Relaxed structures from a DFT study of these cases:
- the reaction C4H12NOSi* + H2O → C4H13NOSi + OH* at a full inhibitor layer of bis(dimethylamino)dimethylsilane (bound by SiMe2(NMe2)2 + H* → SiC4H12N* + C2H7N; 2.0 per nm²) on amorphous TiO2 with 4.1 OH per nm²
- the reaction C4H12NSi* + H2O → C4H13NOSi + H* at a full inhibitor layer of bis(dimethylamino)dimethylsilane (bound by SiMe2(NMe2)2 + H* → SiC4H12N* + C2H7N; 2.0 per nm²) on amorphous TiO2 with 4.1 OH per nm²
- H2O adsorbed on a full inhibitor layer of bis(dimethylamino)dimethylsilane (bound by SiMe2(NMe2)2 + H* → SiC4H12N* + C2H7N; 2.0 per nm²) on amorphous TiO2 with 4.1 OH per nm²

They can include metastable forms and reference structures, such as a clean host or a free molecule. Learned potentials proposed many of the starting structures, and made any amorphous part.

A slab (C12H41N3O76Si3Ti36), relaxed in r2SCAN+rVV10 with the first 47 atoms held:
171
Lattice="13 0 0 -6.5 11.2583 0 0 0 30" pbc="T T F"
O 7.145 3.862 6
O -3.152 5.491 6.403
O 4.19 3.112 6.476
O 3.922 0.177 6.751
Ti 8.773 4.061 6.781
O -2.293 8.465 6.923
O 9.6 2.466 7.042
Ti 5.65 3.967 7.07
Ti -2.344 6.75 7.475
Ti 3.905 1.723 7.724
O 5.365 5.664 7.66
Ti -2.189 10.043 7.885
O -0.652 6.258 7.987
Ti 9.406 1.253 8.396
O 8.118 4.448 8.43
O 4.618 8.38 8.356
O 4.009 11.092 8.418
O 5.609 2.754 8.466
O 7.615 0.843 8.588
O 2.293 1.978 8.579
O -0.467 9.516 8.633
O -3.709 9.711 8.83
Ti 5.281 6.845 9.042
O 4.681 0.531 9.054
O -3.212 6.684 9.059
O 7.301 7.459 9.077
O 1.489 4.777 9.332
O 6.505 10.214 9.357
Ti 4.756 9.804 9.48
Ti 6.247 1.338 9.596
Ti 8.244 5.801 9.605
Ti 0.101 5.889 9.558
Ti -5.105 9.102 9.731
O 9.809 2.031 9.945
O 3.756 6.204 9.909
Ti 1.299 1.832 10.098
Ti 0.307 9.35 10.187
O 2.165 9.78 10.227
O -0.526 1.768 10.281
O 6.402 5.481 10.282
O 0.693 7.411 10.531
Ti 2.87 4.807 10.566
O -1.097 5.112 10.661
O 4.293 3.589 10.766
O 5.373 8.192 10.752
O -0.17 11.157 10.923
O 1.778 0.325 10.963
O 6.781 2.58 11.059
Ti 10.989 1.421 11.198
O 8.899 5.032 11.153
O 1.804 3.088 11.331
O -1.365 8.974 11.319
O 4.394 10.723 11.268
Ti 5.805 4.263 11.445
O -4.413 8.733 11.416
Ti -2.455 4.944 11.831
Ti 2.673 10.131 11.951
O 8.768 0.711 12.142
O 10.697 3.052 12.149
O 1.956 5.51 12.109
Ti 1.504 7.303 12.311
Ti -2.871 8.569 12.303
O 4.692 5.597 12.383
Ti 5.081 7.515 12.37
O 3.127 8.119 12.367
O 0.947 9.335 12.427
O -2.459 6.764 12.508
Ti 2.162 0.093 12.725
Ti 7.439 1.826 12.653
Ti -0.74 10.373 12.677
O -2.702 10.562 12.757
O 6.813 7.003 12.977
O 11.924 1.199 13.101
Ti 1.855 3.428 13.198
O 6.338 3.88 13.306
O 6.242 0.748 13.458
O 5.447 8.963 13.521
O 2.131 1.667 13.558
O -5.599 10.345 13.558
O -2.214 4.756 13.787
Ti -1.464 3.002 13.883
H 0.206 5.937 13.942
O 0.474 6.869 13.87
O 0.251 3.693 13.964
O -3.784 8.207 14.025
Ti 7.308 8.373 14.016
O 3.517 10.537 14.006
Ti 5.458 10.825 13.962
O 8.383 2.576 14.102
O -1.035 9.23 14.108
O 3.224 4.025 14.24
Ti 4.762 4.946 14.209
Ti -2.983 6.44 14.391
O 4.359 6.653 14.726
H 7.09 0.331 14.95
Ti 7.466 4.127 15.022
O 8.493 5.586 14.999
O 1.493 8.816 15.303
O 10.774 2.434 15.396
Ti -0.291 8.19 15.413
H -2.796 10.672 15.427
O -1.767 6.946 15.522
O 7.842 0.304 15.573
Ti 2.73 10.038 15.592
H 2.889 0.967 15.686
O 5.867 4.616 15.671
O 6.776 8.02 15.698
O 5.916 11.138 15.655
Ti 9.047 1.846 15.761
C 3.183 0.036 16.166
H 1.092 2.367 16.181
H 2.06 5.719 16.185
Ti 5.066 7.567 16.164
O 4.035 9.029 16.392
O 8.124 3.137 16.524
H -0.174 4.812 16.467
H -3.518 8.708 16.693
N -4.473 10.585 16.7
O 9.794 0.341 16.825
Si 0.511 0.071 16.931
H 10.756 0.313 16.919
H 3.899 0.271 16.964
H 2.492 7.244 16.97
O -0.609 9.057 17.016
C 0.701 1.912 17.094
C 1.897 6.343 17.07
N 0.474 6.686 17.182
H -0.267 2.375 17.296
C -0.296 5.444 17.351
C -4.074 9.362 17.375
H -1.355 5.65 17.477
H -0.435 10.944 17.642
O 5.079 6.705 17.721
H -4.94 8.809 17.731
H 6.506 1.133 17.852
H 1.385 2.159 17.91
H 2.246 5.787 17.949
H 8.725 6.511 18.05
H 6.034 3.729 18.103
H 7.946 4.927 18.096
H 0.07 4.882 18.219
Si 0.008 8.081 18.201
H -3.412 9.585 18.224
O 6.067 0.401 18.296
H 5.953 9.529 18.316
H 4.326 3.918 18.447
H 2.324 9.027 18.365
C 6.186 10.59 18.432
C 8.284 5.756 18.717
H 5.251 11.095 18.687
C 5.328 4.119 18.837
H -2.229 7.315 18.927
C 1.472 8.857 19.028
Si 5.562 5.94 19.118
H -6.144 10.693 19.291
H 9.081 5.376 19.37
C -1.314 7.642 19.421
H 1.165 9.824 19.435
N 7.193 6.295 19.505
H 5.453 3.557 19.765
H 1.825 8.233 19.853
H 8.113 8.16 19.92
H -1.555 8.529 20.013
H -0.993 6.857 20.11
H 3.43 6.242 20.282
C 7.625 7.319 20.432
C 4.452 6.583 20.468
H 4.43 7.674 20.498
H 6.783 7.713 20.999
H 8.353 6.91 21.146
H 4.749 6.215 21.453

A slab (C12H41N3O76Si3Ti36), relaxed in r2SCAN+rVV10 with the first 47 atoms held:
171
Lattice="13 0 0 -6.5 11.2583 0 0 0 30" pbc="T T F"
O 7.145 3.862 6
O -3.152 5.491 6.403
O 4.19 3.112 6.476
O 3.922 0.177 6.751
Ti 8.773 4.061 6.781
O -2.293 8.465 6.923
O 9.6 2.466 7.042
Ti 5.65 3.967 7.07
Ti -2.344 6.75 7.475
Ti 3.905 1.723 7.724
O 5.365 5.664 7.66
Ti -2.189 10.043 7.885
O -0.652 6.258 7.987
Ti 9.406 1.253 8.396
O 8.118 4.448 8.43
O 4.618 8.38 8.356
O 4.009 11.092 8.418
O 5.609 2.754 8.466
O 7.615 0.843 8.588
O 2.293 1.978 8.579
O -0.467 9.516 8.633
O -3.709 9.711 8.83
Ti 5.281 6.845 9.042
O 4.681 0.531 9.054
O -3.212 6.684 9.059
O 7.301 7.459 9.077
O 1.489 4.777 9.332
O 6.505 10.214 9.357
Ti 4.756 9.804 9.48
Ti 6.247 1.338 9.596
Ti 8.244 5.801 9.605
Ti 0.101 5.889 9.558
Ti -5.105 9.102 9.731
O 9.809 2.031 9.945
O 3.756 6.204 9.909
Ti 1.299 1.832 10.098
Ti 0.307 9.35 10.187
O 2.165 9.78 10.227
O -0.526 1.768 10.281
O 6.402 5.481 10.282
O 0.693 7.411 10.531
Ti 2.87 4.807 10.566
O -1.097 5.112 10.661
O 4.293 3.589 10.766
O 5.373 8.192 10.752
O -0.17 11.157 10.923
O 1.778 0.325 10.963
O 6.792 2.574 11.079
Ti 10.986 1.418 11.194
O 8.892 5.034 11.156
O 1.804 3.087 11.334
O -1.363 8.977 11.311
O 4.394 10.722 11.265
Ti 5.811 4.248 11.438
O -4.396 8.746 11.419
Ti -2.459 4.951 11.827
Ti 2.669 10.147 11.953
O 10.684 3.054 12.136
O 1.948 5.513 12.106
O 8.783 0.73 12.152
Ti 1.505 7.306 12.308
Ti -2.852 8.582 12.312
O 4.685 5.596 12.363
Ti 5.07 7.513 12.365
O 3.123 8.123 12.353
O 0.948 9.346 12.435
O -2.463 6.769 12.503
Ti 2.164 0.095 12.724
Ti 7.481 1.866 12.706
Ti -0.729 10.399 12.668
O -2.69 10.589 12.75
O 6.806 6.988 12.98
O 11.918 1.198 13.091
Ti 1.837 3.424 13.201
O 6.312 3.87 13.313
O 6.282 0.752 13.47
O 5.456 8.967 13.5
O 2.128 1.665 13.57
O -5.593 10.345 13.559
O -2.222 4.755 13.776
Ti -1.492 2.996 13.865
O 0.489 6.882 13.884
Ti 5.455 10.825 13.949
O 0.228 3.679 13.959
H 0.211 5.954 13.951
O -3.793 8.203 14.032
Ti 7.302 8.365 14.004
O 3.52 10.516 13.983
O -1.074 9.206 14.071
O 8.395 2.606 14.167
Ti 4.724 4.974 14.186
O 3.191 4.037 14.251
Ti -2.992 6.438 14.387
O 4.297 6.692 14.669
H 7.147 0.433 14.95
Ti 7.421 4.148 15.011
O 8.519 5.566 15.037
O 1.451 8.868 15.341
O 10.746 2.43 15.382
Ti -0.323 8.209 15.395
H -2.862 10.459 15.418
O -1.765 6.918 15.515
O 7.898 0.37 15.573
O 5.83 4.741 15.646
Ti 2.731 10.059 15.58
O 5.919 11.154 15.636
H 2.967 0.824 15.669
O 6.752 8.002 15.683
Ti 9.044 1.902 15.955
H 1.31 2.329 16.088
Ti 5.04 7.548 16.128
H 2.118 5.805 16.242
C -3.308 11.135 16.156
H -0.1 4.816 16.44
O 4.039 9.023 16.361
O 7.904 3.159 16.532
N -4.505 10.541 16.736
H -3.684 8.603 16.784
Si 0.513 0.11 16.896
H 3.953 0.055 16.927
O 9.735 0.263 16.893
C 0.818 1.942 16.98
O -0.716 9.025 17
H -0.134 2.467 17.078
C 1.901 6.4 17.135
H 2.47 7.322 17.081
H 10.647 0.235 17.202
N 0.467 6.692 17.206
C -0.267 5.429 17.332
H -1.336 5.612 17.424
C -4.2 9.311 17.443
H 10.79 3.247 17.476
O 5.028 6.725 17.721
H 1.44 2.189 17.844
H 7.892 8.83 17.801
O 10.068 2.754 17.888
H 7.791 4.957 18.005
H 2.239 5.833 18.012
H 8.595 6.525 18.04
H 5.861 3.711 18.072
H 9.427 3.421 18.172
H 0.085 4.861 18.204
Si -0.088 8.078 18.184
H -3.533 9.507 18.296
H 5.659 9.796 18.307
H 4.162 3.959 18.427
H 2.158 9.165 18.391
C 6.139 10.769 18.436
C 8.163 5.735 18.672
H 11.871 0.218 18.766
C 5.173 4.121 18.813
H -2.306 7.227 18.875
Si 5.458 5.934 19.106
C 1.329 8.903 19.052
H 8.982 5.318 19.283
H -6.143 10.688 19.255
C -1.405 7.567 19.389
N 7.101 6.224 19.525
H 0.976 9.827 19.517
H 5.281 3.554 19.74
H 1.732 8.264 19.842
H 7.999 8.094 19.977
H -1.685 8.42 20.012
H -1.062 6.769 20.053
H 3.336 6.288 20.276
C 4.368 6.59 20.469
C 7.558 7.218 20.472
H 4.384 7.681 20.516
H 8.33 6.795 21.129
H 6.737 7.562 21.099
H 4.651 6.197 21.447

A slab (C12H39N3O75Si3Ti36), relaxed in r2SCAN+rVV10 with the first 47 atoms held:
168
Lattice="13 0 0 -6.5 11.2583 0 0 0 30" pbc="T T F"
O 7.145 3.862 6
O -3.152 5.491 6.403
O 4.19 3.112 6.476
O 3.922 0.177 6.751
Ti 8.773 4.061 6.781
O -2.293 8.465 6.923
O 9.6 2.466 7.042
Ti 5.65 3.967 7.07
Ti -2.344 6.75 7.475
Ti 3.905 1.723 7.724
O 5.365 5.664 7.66
Ti -2.189 10.043 7.885
O -0.652 6.258 7.987
Ti 9.406 1.253 8.396
O 8.118 4.448 8.43
O 4.618 8.38 8.356
O 4.009 11.092 8.418
O 5.609 2.754 8.466
O 7.615 0.843 8.588
O 2.293 1.978 8.579
O -0.467 9.516 8.633
O -3.709 9.711 8.83
Ti 5.281 6.845 9.042
O 4.681 0.531 9.054
O -3.212 6.684 9.059
O 7.301 7.459 9.077
O 1.489 4.777 9.332
O 6.505 10.214 9.357
Ti 4.756 9.804 9.48
Ti 6.247 1.338 9.596
Ti 8.244 5.801 9.605
Ti 0.101 5.889 9.558
Ti -5.105 9.102 9.731
O 9.809 2.031 9.945
O 3.756 6.204 9.909
Ti 1.299 1.832 10.098
Ti 0.307 9.35 10.187
O 2.165 9.78 10.227
O -0.526 1.768 10.281
O 6.402 5.481 10.282
O 0.693 7.411 10.531
Ti 2.87 4.807 10.566
O -1.097 5.112 10.661
O 4.293 3.589 10.766
O 5.373 8.192 10.752
O -0.17 11.157 10.923
O 1.778 0.325 10.963
O 6.781 2.588 11.043
Ti 10.993 1.412 11.198
O 8.88 5.029 11.152
O 1.803 3.091 11.337
O 4.382 10.716 11.268
Ti 5.804 4.267 11.442
O -4.455 8.739 11.432
O -1.342 8.97 11.366
Ti -2.46 4.926 11.809
Ti 2.679 10.161 11.993
O 8.756 0.721 12.129
O 10.676 3.048 12.137
O 1.976 5.526 12.107
Ti 1.553 7.314 12.256
Ti -2.901 8.557 12.275
O 4.7 5.606 12.367
Ti 5.103 7.525 12.379
O 3.147 8.14 12.357
O 0.941 9.338 12.448
O -2.467 6.764 12.462
Ti 7.433 1.848 12.642
Ti 2.17 0.073 12.741
Ti -0.728 10.396 12.674
O -2.682 10.507 12.806
O 6.839 7.001 12.957
O 11.931 1.192 13.061
Ti 1.902 3.394 13.211
O 6.326 3.881 13.304
O 6.22 0.779 13.433
O 5.492 8.976 13.511
O 2.208 1.648 13.568
O -5.542 10.338 13.602
O -2.094 4.792 13.724
Ti -1.412 2.976 13.832
H 0.099 5.952 13.825
O 0.438 6.864 13.789
O 0.308 3.662 13.975
O -3.715 8.19 14.019
Ti 7.354 8.384 13.974
Ti 5.324 10.828 14.007
O 8.381 2.605 14.059
O 3.522 10.595 14.052
O 3.26 4.033 14.249
Ti 4.782 4.972 14.191
O -0.919 9.406 14.329
Ti -2.9 6.422 14.363
O 4.366 6.697 14.66
H 7.129 0.279 14.955
Ti 7.494 4.15 15.004
O 8.594 5.564 14.962
Ti -0.154 8.118 15.242
O 10.756 2.524 15.317
O 1.564 8.712 15.3
O -1.616 6.893 15.474
O 12.423 0.104 15.638
O 7.882 0.294 15.57
H 3.844 1.056 15.678
Ti 9.056 1.849 15.713
O 5.92 4.737 15.651
O 6.883 7.99 15.669
H -3.022 9.951 15.995
Ti 2.684 9.979 15.997
Ti 5.145 7.571 16.085
H 2.647 2.223 16.217
O 4.273 9.119 16.225
N 2.116 0.207 16.531
C 3.106 1.268 16.463
H 0.443 2.931 16.491
O 8.121 3.149 16.48
H 10.928 0.489 16.555
H -4.526 9.37 16.711
O 9.972 0.503 16.759
C -3.783 10.166 16.757
Si 0.465 0.469 16.894
H 0.437 6.04 16.887
H -0.921 10.963 17.165
C 0.219 2.264 17.326
H 1.809 7.104 17.315
H 3.651 1.38 17.412
N -0.113 8.008 17.483
H -0.815 2.449 17.623
C 0.787 6.825 17.569
H -1.779 6.719 17.696
O 4.977 6.748 17.665
H 8.613 6.653 17.736
O 2.034 9.704 17.705
H -3.299 10.121 17.744
H -2.149 8.429 17.912
H 7.915 5.044 17.966
H 6.556 9.565 18.047
H 5.98 3.83 18.131
C -1.412 7.654 18.112
H 0.871 2.534 18.162
C -0.558 10.859 18.19
C 6.417 10.62 18.291
H 6.482 0.52 18.43
Si 0.604 9.431 18.38
C 8.264 5.932 18.491
H 5.356 10.761 18.513
H 0.77 6.401 18.577
H 4.323 4.014 18.681
C 5.362 4.251 18.925
H -1.421 10.794 18.854
H 9.129 5.636 19.101
Si 5.571 6.094 19.068
H -1.294 7.538 19.194
H -6.01 10.834 19.197
N 7.22 6.492 19.327
H 8.131 8.398 19.456
H 5.616 3.752 19.863
C 7.689 7.621 20.098
C 0.853 8.963 20.162
H 1.457 8.061 20.271
H 3.519 6.424 20.357
C 4.539 6.81 20.445
H 4.48 7.898 20.378
H 1.408 9.776 20.638
H 6.877 8.079 20.662
H -0.076 8.832 20.717
H 8.465 7.308 20.811
H 4.911 6.541 21.435

A slab (C8H28N2O75Si2Ti36), relaxed in r2SCAN+rVV10 with the first 47 atoms held:
151
Lattice="13 0 0 -6.5 11.2583 0 0 0 30" pbc="T T F"
O 7.145 3.862 6
O -3.152 5.491 6.403
O 4.19 3.112 6.476
O 3.922 0.177 6.751
Ti 8.773 4.061 6.781
O -2.293 8.465 6.923
O 9.6 2.466 7.042
Ti 5.65 3.967 7.07
Ti -2.344 6.75 7.475
Ti 3.905 1.723 7.724
O 5.365 5.664 7.66
Ti -2.189 10.043 7.885
O -0.652 6.258 7.987
Ti 9.406 1.253 8.396
O 8.118 4.448 8.43
O 4.618 8.38 8.356
O 4.009 11.092 8.418
O 5.609 2.754 8.466
O 7.615 0.843 8.588
O 2.293 1.978 8.579
O -0.467 9.516 8.633
O -3.709 9.711 8.83
Ti 5.281 6.845 9.042
O 4.681 0.531 9.054
O -3.212 6.684 9.059
O 7.301 7.459 9.077
O 1.489 4.777 9.332
O 6.505 10.214 9.357
Ti 4.756 9.804 9.48
Ti 6.247 1.338 9.596
Ti 8.244 5.801 9.605
Ti 0.101 5.889 9.558
Ti -5.105 9.102 9.731
O 9.809 2.031 9.945
O 3.756 6.204 9.909
Ti 1.299 1.832 10.098
Ti 0.307 9.35 10.187
O 2.165 9.78 10.227
O -0.526 1.768 10.281
O 6.402 5.481 10.282
O 0.693 7.411 10.531
Ti 2.87 4.807 10.566
O -1.097 5.112 10.661
O 4.293 3.589 10.766
O 5.373 8.192 10.752
O -0.17 11.157 10.923
O 1.778 0.325 10.963
O 6.78 2.575 11.06
Ti 10.99 1.421 11.199
O 8.905 5.038 11.155
O 1.807 3.085 11.335
O -1.378 8.979 11.287
O 4.385 10.724 11.268
Ti 5.805 4.263 11.446
O -4.384 8.744 11.422
Ti -2.452 4.947 11.839
Ti 2.666 10.139 11.958
O 10.706 3.05 12.149
O 1.962 5.515 12.105
O 8.758 0.721 12.155
Ti 1.511 7.3 12.297
Ti -2.843 8.574 12.329
O 4.694 5.598 12.38
Ti 5.077 7.516 12.371
O 3.125 8.133 12.364
O 0.933 9.354 12.432
O -2.439 6.763 12.531
Ti -0.752 10.421 12.624
Ti 2.139 0.079 12.725
Ti 7.44 1.851 12.672
O -2.704 10.605 12.723
O 6.809 6.996 12.98
O 11.916 1.178 13.108
Ti 1.855 3.406 13.202
O 6.348 3.88 13.302
O 6.232 0.76 13.454
O 5.44 8.954 13.533
O 2.103 1.646 13.574
O -5.6 10.322 13.585
O -2.226 4.742 13.792
O 0.472 6.882 13.84
Ti -1.463 2.989 13.887
H 0.222 5.948 13.942
O 0.247 3.686 13.952
Ti 7.311 8.35 14.034
O -1.156 9.186 13.996
O 3.495 10.518 14.023
Ti 5.441 10.809 13.983
O 8.386 2.597 14.115
O -3.776 8.186 14.061
O 3.247 3.989 14.218
Ti 4.762 4.945 14.205
Ti -2.929 6.432 14.426
O 4.316 6.645 14.711
H 7.06 0.361 14.984
Ti 7.487 4.156 15.03
O 8.526 5.613 15.011
Ti -0.354 8.26 15.306
O 10.771 2.411 15.394
O 1.42 8.822 15.354
H -2.909 10.594 15.401
O 7.838 0.328 15.569
O -1.643 6.859 15.55
Ti 2.693 10.038 15.614
H 2.883 0.927 15.736
O 5.883 4.652 15.662
O 6.744 8 15.706
O 5.902 11.135 15.674
Ti 9.038 1.86 15.783
Ti 5.018 7.562 16.149
H 1.11 2.359 16.157
C -3.352 11.228 16.18
O 4.004 9.033 16.381
O 8.153 3.191 16.525
H -3.703 8.64 16.713
O 9.778 0.335 16.832
N -4.512 10.583 16.775
H 3.929 0.146 16.933
H 10.74 0.295 16.92
O -0.778 9.076 16.875
Si 0.476 0.097 16.96
C 0.702 1.937 17.077
H -0.256 2.429 17.258
H -1.642 8.947 17.279
C -4.163 9.337 17.426
O 4.992 6.694 17.699
H 7.848 5.488 17.78
H -5.036 8.836 17.838
H 1.382 2.192 17.893
H -3.45 9.516 18.248
H 6.057 3.885 18.322
H 8.987 6.728 18.299
H 5.874 9.595 18.352
C 6.131 10.65 18.465
C 8.243 6.005 18.654
H 5.21 11.18 18.719
H 4.388 4 18.869
C 5.413 4.301 19.099
Si 5.553 6.154 19.162
H 8.77 5.264 19.273
H -6.198 10.741 19.323
N 7.178 6.668 19.385
H 5.697 3.851 20.053
H -4.623 8.199 20.185
H 3.438 6.609 20.302
H 4.504 8.002 20.441
C 4.474 6.91 20.473
C 7.662 7.433 20.513
H 6.843 7.94 21.021
H 8.181 6.8 21.249
H 4.753 6.589 21.479

A slab (C12H41N3O76Si3Ti36), relaxed in r2SCAN+rVV10 with the first 47 atoms held:
171
Lattice="13 0 0 -6.5 11.2583 0 0 0 30" pbc="T T F"
O 7.145 3.862 6
O -3.152 5.491 6.403
O 4.19 3.112 6.476
O 3.922 0.177 6.751
Ti 8.773 4.061 6.781
O -2.293 8.465 6.923
O 9.6 2.466 7.042
Ti 5.65 3.967 7.07
Ti -2.344 6.75 7.475
Ti 3.905 1.723 7.724
O 5.365 5.664 7.66
Ti -2.189 10.043 7.885
O -0.652 6.258 7.987
Ti 9.406 1.253 8.396
O 8.118 4.448 8.43
O 4.618 8.38 8.356
O 4.009 11.092 8.418
O 5.609 2.754 8.466
O 7.615 0.843 8.588
O 2.293 1.978 8.579
O -0.467 9.516 8.633
O -3.709 9.711 8.83
Ti 5.281 6.845 9.042
O 4.681 0.531 9.054
O -3.212 6.684 9.059
O 7.301 7.459 9.077
O 1.489 4.777 9.332
O 6.505 10.214 9.357
Ti 4.756 9.804 9.48
Ti 6.247 1.338 9.596
Ti 8.244 5.801 9.605
Ti 0.101 5.889 9.558
Ti -5.105 9.102 9.731
O 9.809 2.031 9.945
O 3.756 6.204 9.909
Ti 1.299 1.832 10.098
Ti 0.307 9.35 10.187
O 2.165 9.78 10.227
O -0.526 1.768 10.281
O 6.402 5.481 10.282
O 0.693 7.411 10.531
Ti 2.87 4.807 10.566
O -1.097 5.112 10.661
O 4.293 3.589 10.766
O 5.373 8.192 10.752
O -0.17 11.157 10.923
O 1.778 0.325 10.963
O 6.785 2.583 11.057
Ti 10.99 1.414 11.198
O 8.887 5.027 11.152
O 1.814 3.086 11.331
O -1.356 8.977 11.335
O 4.39 10.714 11.274
Ti 5.804 4.266 11.445
O -4.428 8.744 11.418
Ti -2.46 4.94 11.818
Ti 2.673 10.126 11.955
O 8.78 0.705 12.149
O 10.698 3.05 12.132
O 1.968 5.52 12.107
Ti 1.513 7.306 12.303
Ti -2.885 8.574 12.289
O 4.695 5.607 12.378
Ti 5.088 7.525 12.376
O 3.13 8.131 12.37
O 0.947 9.332 12.429
O -2.473 6.771 12.476
Ti 7.452 1.829 12.644
Ti 2.157 0.077 12.73
Ti -0.734 10.373 12.691
O -2.697 10.546 12.774
O 6.818 7.018 12.981
O 11.926 1.192 13.097
Ti 1.887 3.406 13.196
O 6.323 3.892 13.311
O 6.247 0.76 13.45
O 5.448 8.976 13.526
O 2.155 1.651 13.571
O -5.588 10.343 13.577
Ti -1.432 3.001 13.845
O -2.186 4.771 13.757
O 0.281 3.693 13.928
H 0.204 5.931 13.926
O 0.466 6.865 13.859
O -3.774 8.214 14.017
Ti 7.309 8.384 14.03
Ti 5.399 10.825 14.003
O 8.405 2.626 14.055
O 3.525 10.579 14.112
Ti 4.77 4.954 14.202
O -0.985 9.269 14.173
O 3.24 4.022 14.252
Ti -2.971 6.443 14.359
O 4.347 6.665 14.707
H 7.11 0.385 14.945
Ti 7.477 4.156 15.012
O 8.51 5.611 14.981
O 1.503 8.803 15.296
O 10.818 2.485 15.366
Ti -0.249 8.147 15.401
H -2.774 10.616 15.414
O -1.754 6.939 15.498
O 7.871 0.368 15.554
H 2.913 0.907 15.706
Ti 9.081 1.884 15.709
O 5.883 4.667 15.671
O 6.776 7.994 15.707
O 5.94 11.136 15.687
Ti 2.701 10.025 15.755
H 0.562 4.62 16.115
Ti 5.063 7.533 16.165
C -3.29 11.224 16.166
H 1.16 2.283 16.28
H 2.4 6.141 16.352
O 4.091 9.024 16.379
O 8.169 3.179 16.484
H 10.88 0.474 16.723
H -1.046 5.034 16.725
H -3.452 8.652 16.66
N -4.438 10.507 16.7
O 9.913 0.476 16.806
C 0.019 5.093 16.935
H 3.939 0.186 16.959
Si -5.958 11.242 16.956
N 0.454 6.485 17.073
O -0.583 8.843 17.143
C 0.745 1.816 17.176
C 1.91 6.504 17.26
H -0.229 2.278 17.357
C -4.023 9.279 17.353
H 2.271 7.509 17.47
H 0.778 9.758 17.565
O 4.98 6.675 17.733
H -4.877 8.702 17.697
O 1.737 9.97 17.705
H 0.239 4.524 17.846
H -2.731 6.555 17.764
H 1.405 2.05 18.015
H 5.23 3.632 17.97
H 8.148 5.753 18.114
H 2.204 5.851 18.09
H 1.812 10.856 18.074
Si -0.481 7.538 18.16
H -3.366 9.497 18.209
H 6.023 9.396 18.306
H 3.584 4.023 18.434
C 6.222 10.461 18.436
H 7.363 4.225 18.516
C -2.098 6.767 18.622
H 5.264 10.938 18.657
C 4.623 4.058 18.771
C 7.761 5.143 18.944
Si 5.13 5.811 19.139
H -1.921 5.829 19.156
H -2.648 7.424 19.299
H 6.867 10.577 19.312
H 8.611 4.878 19.584
H 1.448 8.287 19.579
H 4.714 3.426 19.657
N 6.747 5.837 19.717
H 7.719 7.734 19.726
C 0.423 7.957 19.73
H 2.988 6.388 20.223
H -0.115 8.752 20.255
C 4.037 6.622 20.413
C 7.283 6.99 20.412
H 0.431 7.086 20.392
H 4.134 7.71 20.392
H 6.508 7.486 20.997
H 8.078 6.679 21.101
H 4.278 6.274 21.42
